Relaxed structures: amorphous Co77B12Fe11

A learned potential made each cell by melting and quenching, and DFT then relaxed it at 0 K.

A cell of the glass, with its volume free (B12Co76Fe11), relaxed in r2SCAN:
99
Lattice="10.0883 0 0 0 10.0883 0 0 0 10.0883" pbc="T T T"
Co 3.174 8.726 0
Co 2.681 2.586 0.1
Co 0.04 2.015 0.243
Co 4.311 6.26 0.166
Fe 7.059 8.236 0.59
Co 4.694 3.783 0.895
Co 7.651 5.799 0.855
Co 1.013 8.246 0.939
Co 4.27 1.077 1.047
B 6.898 3.818 0.974
Fe 1.735 0.595 1.291
Co 9.274 9.994 1.29
Co 6.751 0.283 1.548
B 1.273 3.182 1.51
Co 9.432 4.014 1.482
Co 0.613 5.86 1.456
Co 2.727 4.751 1.639
Co 8.078 2.179 1.654
Co 4.974 8.516 1.704
Fe 9.078 7.627 1.949
Co 2.78 7.215 2.017
Co 4.831 5.971 2.319
Fe 5.761 2.41 2.438
Co 2.895 2.39 2.632
Co 6.741 4.6 2.835
Co 3.271 9.817 2.788
B 5.31 0.27 2.867
Co 0.37 1.93 2.886
Co 6.872 7.021 2.883
B 8.738 0.848 2.993
Co 8.916 5.555 3.12
Co 0.422 9.436 3.213
Co 7.819 9.134 3.308
Fe 1.101 4.287 3.448
Co 0.809 6.945 3.488
B 4.177 7.55 3.504
Co 4.367 4.018 3.554
Fe 8.607 3.224 3.754
Co 6.975 1.126 4.044
Co 2.872 5.837 4.113
Co 4.433 1.416 4.302
Co 2.415 8.431 4.322
Co 5.36 8.973 4.329
Co 1.919 0.819 4.583
Co 8.955 7.48 4.601
Co 5.334 6.145 4.673
B 6.888 7.689 4.798
Co 6.263 3.337 4.855
Fe 9.373 0.91 4.968
Co 2.797 3.146 4.969
Fe 7.551 5.586 5.117
B 3.719 9.775 5.313
Co 0.533 2.902 5.425
Co 9.839 5.192 5.402
Co 0.358 8.973 5.54
B 1.705 4.662 5.7
Co 3.889 7.601 5.796
Co 7.656 9.312 5.768
Co 8.25 3.207 5.968
Fe 1.464 6.879 5.963
Co 5.919 1.109 6.232
Co 4.598 3.236 6.418
Co 3.538 5.314 6.436
Co 3.355 1.271 6.502
Co 6.131 7.433 6.673
Co 6.063 5.012 6.827
Co 0.929 1.056 6.896
Co 2.304 9.171 6.88
Co 9.045 7.135 7.005
Co 8.212 1.194 7.109
Fe 4.747 9.472 7.337
Co 2.235 3.199 7.423
Co 8.393 4.929 7.513
Co 9.458 9.399 7.544
Co 1.017 5.323 7.617
Co 6.716 2.949 7.708
Co 9.893 3.138 7.81
Co 3.252 7.177 7.99
B 5.008 6.07 8.114
Co 7.177 9.055 8.082
B 6.417 0.958 8.211
Co 0.971 7.718 8.322
B 9.715 1.241 8.47
Fe 4.543 2.251 8.578
B 1.302 1.936 8.75
Co 7.23 6.595 8.674
Co 2.946 0.581 8.778
Co 3.52 4.599 8.834
Co 5.293 7.864 9.077
Co 6.1 4.621 9.269
Co 0.788 9.915 9.331
Co 9.537 5.907 9.402
Co 8.1 0.594 9.535
Co 8.337 3.556 9.54
Co 9.073 8.16 9.541
Co 5.445 10.019 9.631
Co 1.066 4.137 9.683
Co 2.029 6.316 9.823
Co 6.372 2.156 10.02

A cell of the glass, with its volume free (B12Co78Fe11), relaxed in r2SCAN:
101
Lattice="10.1707 0 0 0 10.1707 0 0 0 10.1707" pbc="T T T"
Co 9.691 6.654 0.14
Co 4.91 1.025 0.274
Co 4.184 8.743 0.278
Co 9.024 2.015 0.787
B 8.929 10.072 0.785
Co 4.818 3.401 0.925
Co 7.497 6.274 0.954
Co 2.324 4.207 1.066
Fe 9.772 4.454 1.138
Co 2.542 0.146 1.179
Co 7.368 3.841 1.341
Co 3.451 6.702 1.295
Co 7.034 0.329 1.548
Co 0.479 9.088 1.453
Co 5.395 5.539 1.773
Co 5.885 8.173 1.785
Co 8.391 8.311 1.817
B 5.931 1.995 1.881
Fe 1.191 2.111 1.912
Fe 1.225 6.351 1.854
Co 4.679 10.027 2.325
Co 3.68 2.015 2.416
B 9.523 2.865 2.525
Co 2.75 8.498 2.604
Co 9.108 6.142 2.748
Co 9.259 0.284 2.786
B 7.166 5.202 2.825
Co 7.745 2.047 3.005
Co 3.37 4.469 3.003
Co 5.842 3.635 3.187
Co 0.855 4.275 3.298
Co 1.454 0.182 3.428
Co 6.811 7.025 3.425
Co 0.415 8.003 3.461
Co 8.581 4.086 3.761
Co 7.245 9.305 3.799
Co 5.831 1.097 3.896
Co 4.711 8.305 4.036
Co 4.79 5.89 4.129
Fe 2.337 6.605 4.096
Co 2.13 2.471 4.23
Co 9.968 2.01 4.301
Co 3.65 0.451 4.545
Co 4.281 2.852 4.625
Co 8.674 7.382 4.767
Co 6.956 5.241 4.952
Co 8.113 0.909 5.129
Co 9.963 9.532 5.115
Co 6.767 2.862 5.204
Co 2.324 8.721 5.203
Co 2.595 4.661 5.278
Fe 10.092 5.534 5.291
B 0.606 7.625 5.455
Co 1.496 0.881 5.79
Co 6.335 7.509 5.827
B 8.025 9.097 5.78
B 4.363 8.767 5.938
Co 5.985 9.937 5.913
Co 0.73 3.28 6.102
Co 8.693 3.555 6.149
Co 5.022 4.419 6.117
Fe 3.937 6.773 6.15
Co 5.166 1.919 6.571
Co 3.032 2.81 6.688
Co 1.595 6.625 6.833
Co 3.525 0.123 6.86
Fe 7.932 5.867 6.901
Co 9.45 7.795 7.011
Co 7.408 1.518 7.209
Co 9.59 0.359 7.269
Fe 1.346 9.059 7.537
Co 6.789 3.747 7.608
Co 3.276 5.045 7.584
Co 7.489 9.199 7.68
B 1.438 3.958 7.866
Co 9.996 5.199 7.909
Co 5.634 5.818 7.935
Co 5.196 8.368 7.868
Co 1.496 1.653 7.984
B 3.731 1.559 8.29
Fe 9.222 2.646 8.327
Co 5.595 0.471 8.393
B 0.568 7.189 8.545
Co 3.264 7.304 8.563
Co 4.705 3.195 8.67
Co 7.738 7.12 8.837
Co 2.963 10.01 9.036
B 2.702 3.804 9.075
Co 8.078 0.628 9.289
Co 8.123 4.718 9.302
Fe 9.433 8.785 9.293
Co 1.645 5.676 9.475
Co 6.82 2.485 9.69
Co 0.754 3.265 9.703
Fe 0.59 0.638 9.839
Co 4.054 5.208 9.794
B 6.085 4.6 9.869
Co 5.539 6.922 9.945
Co 6.718 8.984 9.924
Co 2.848 2.094 10.131
Co 1.738 8.127 10.079

A cell of the glass, with its volume free (B12Co76Fe11), relaxed in r2SCAN:
99
Lattice="10.0945 0 0 0 10.0945 0 0 0 10.0945" pbc="T T T"
Co 4.156 1.561 0.188
Fe 5.284 3.888 0.317
Co 4.575 7.679 0.436
Co 8.227 8.93 0.381
Co 5.834 9.902 0.561
Co 1.656 5.371 0.727
B 1.711 9.127 0.73
Co 0.173 7.573 0.753
Co 6.328 5.997 0.885
Co 10.022 0.121 1.084
Co 8.693 2.616 1.162
Co 9.277 5.161 1.178
Co 0.941 3.287 1.541
B 8.394 7.02 1.461
Co 3.545 9.562 1.452
Co 3.909 5.611 1.636
Co 5.985 2.162 1.792
Co 6.571 8.066 1.834
Co 2.07 1.26 1.867
Co 3.497 3.234 2.048
Co 2.343 7.343 2.014
Fe 7.722 0.456 2.086
Co 7.196 4.175 2.116
B 4.067 1.3 2.29
B 5.257 4.044 2.646
Co 8.925 8.527 2.71
Fe 1.269 9.313 2.807
Co 10.021 1.562 2.896
Co 5.464 10.088 2.916
Co 1.884 4.97 3.107
Fe 0.238 6.627 3.096
Co 9.498 4.032 3.204
Co 7.879 6.123 3.198
Co 4.248 8.098 3.157
Co 5.518 6.155 3.315
Co 7.713 2.354 3.587
B 3.229 6.384 3.756
Co 3.291 0.324 3.941
Co 1.795 2.733 3.853
Co 4.97 2.253 3.97
Fe 6.622 8.325 4.104
Co 3.994 4.436 4.205
Co 8.993 0.053 4.383
B 0.219 8.492 4.365
Co 6.417 4.291 4.467
Co 2.169 8.088 4.695
Co 6.722 0.519 4.796
B 0.7 4.409 4.788
B 4.776 9.371 4.808
Co 1.173 0.47 4.943
Co 8.771 7.386 4.901
Co 9.623 2.512 5.032
Co 8.746 4.885 5.322
Co 2.393 5.426 5.537
Co 6.609 6.485 5.529
Co 4.261 7.236 5.492
Co 2.914 2.156 5.751
B 4.966 3.289 5.772
Co 7.126 2.535 5.894
Fe 0.364 6.302 6.061
Co 7.87 9.077 6.126
Co 5.009 1.216 6.217
Co 0.16 8.834 6.377
Co 3.376 9.641 6.412
Co 4.914 5.168 6.52
Co 5.719 8.862 6.525
Co 9.299 0.981 6.708
Co 0.799 3.483 6.751
Co 7.113 4.601 6.98
B 3.324 6.096 7.237
Co 8.068 6.962 7.193
Fe 2.131 7.812 7.185
Fe 1.5 0.697 7.305
Co 3.243 3.868 7.316
Co 7.092 0.772 7.524
Co 8.406 2.868 7.867
Co 9.244 5.076 7.854
Fe 5.557 3.033 8.04
Co 3.421 1.695 8.07
Co 4.354 7.724 8.072
B 0.204 2.064 8.167
Co 1.64 5.346 8.192
Co 8.604 9.093 8.242
Co 0.098 7.284 8.3
Co 5.115 0.11 8.428
Co 6.142 5.948 8.569
Co 6.5 8.271 8.931
Co 0.681 9.349 9.032
Co 3.014 9.583 9.129
Fe 3.928 5.595 9.226
Co 8.956 1.083 9.332
Co 0.184 3.611 9.444
Co 7.655 4.235 9.637
B 0.11 5.759 9.57
Co 8.257 6.67 9.571
Co 2.287 7.366 9.638
Co 1.455 1.473 9.708
Co 6.752 1.785 9.678
Fe 2.759 3.488 9.705

A cell of the glass, with its volume free (B12Co78Fe11), relaxed in r2SCAN:
101
Lattice="10.1496 0 0 0 10.1496 0 0 0 10.1496" pbc="T T T"
Co 4.125 3.657 0.037
Co 6.444 5.614 0.128
Co 8.105 9.31 0.201
Co 1.595 3.587 0.378
B 0.185 2.063 0.503
Co 6.608 3.32 0.464
Co 6.504 1.016 0.647
Co 0.217 5.982 0.562
Co 2.816 5.501 0.782
Co 1.892 1.114 0.946
Fe 4.212 1.433 0.891
B 8.356 5.744 0.906
Co 5.773 9.046 0.879
Fe 9.275 3.807 1.149
B 1.162 9.437 1.082
Co 4.713 7.035 1.189
Co 1.935 7.547 1.507
Co 3.508 9.347 1.55
Co 9.673 0.484 1.747
Co 4.994 4.841 1.847
Co 7.182 7.299 1.755
Co 9.596 8.171 1.956
Co 0.782 2.598 2.362
Co 3.143 3.514 2.352
Co 7.34 4.573 2.363
Co 7.844 2.044 2.467
Co 7.494 9.65 2.506
Co 5.469 2.716 2.568
Fe 1.202 5.019 2.655
Co 9.244 6.054 2.776
Co 5.308 0.411 2.869
Co 1.531 9.569 3.04
Co 3.039 1.296 3.079
Co 3.403 6.253 3.06
Co 5.127 8.281 3.225
Co 5.866 6.122 3.478
B 3.028 8.269 3.491
Fe 9.274 3.479 3.803
Co 1.154 7.219 3.829
Co 0.367 1.195 4.023
B 6.503 1.479 4.115
Co 7.652 7.655 4.097
Fe 9.42 9.24 4.065
Co 1.834 3.186 4.339
Fe 4.427 4.375 4.43
Co 8.004 5.411 4.543
Co 6.729 3.454 4.555
Co 4.572 2.039 4.784
Co 4.025 9.731 4.848
Co 6.616 9.729 4.805
Co 8.37 1.394 4.933
Co 0.086 5.338 4.959
Co 2.398 5.257 5
Co 3.892 7.251 5.208
B 5.783 7.873 5.181
Co 2.248 1.016 5.356
Co 1.884 8.778 5.418
Co 6.079 5.737 5.712
Co 9.809 7.635 5.837
Co 0.299 2.527 6.034
Co 10.053 10.113 6.123
Co 8.404 3.618 6.283
Co 6.517 1.575 6.421
B 7.813 10.025 6.418
Co 2.754 3.289 6.535
Co 1.82 6.682 6.639
Co 7.234 7.977 6.601
Co 5.361 3.605 6.752
Co 8.507 5.921 6.778
Co 3.972 5.499 6.895
Fe 5.371 9.491 6.868
Co 4.048 1.362 6.975
B 5.311 7.246 6.95
Co 0.586 4.644 7.08
B 3.056 9.779 7.056
Co 8.861 1.39 7.479
Co 1.51 1 7.556
Co 3.617 7.996 7.727
Co 1.19 8.748 7.668
Co 6.537 5.716 7.949
Fe 8.905 8.863 7.942
Co 10.146 6.68 8.205
Fe 7.328 3.148 8.275
Co 7.002 0.237 8.511
Co 2.602 4.512 8.509
Fe 0.261 2.862 8.613
Co 5.319 2.123 8.785
B 5.461 4.25 8.79
Co 5.952 7.922 8.942
Co 2.847 2.036 9.038
Co 8.801 4.785 9.054
B 0.8 4.975 9.143
Co 4.572 10.076 9.144
Co 4.37 6.036 9.167
Co 2.093 6.904 9.204
Fe 0.122 0.369 9.383
Co 8.197 7.1 9.514
Co 2.365 9.42 9.529
B 3.95 8.105 9.789
Co 0.204 8.264 9.922
Co 8.465 1.898 9.962
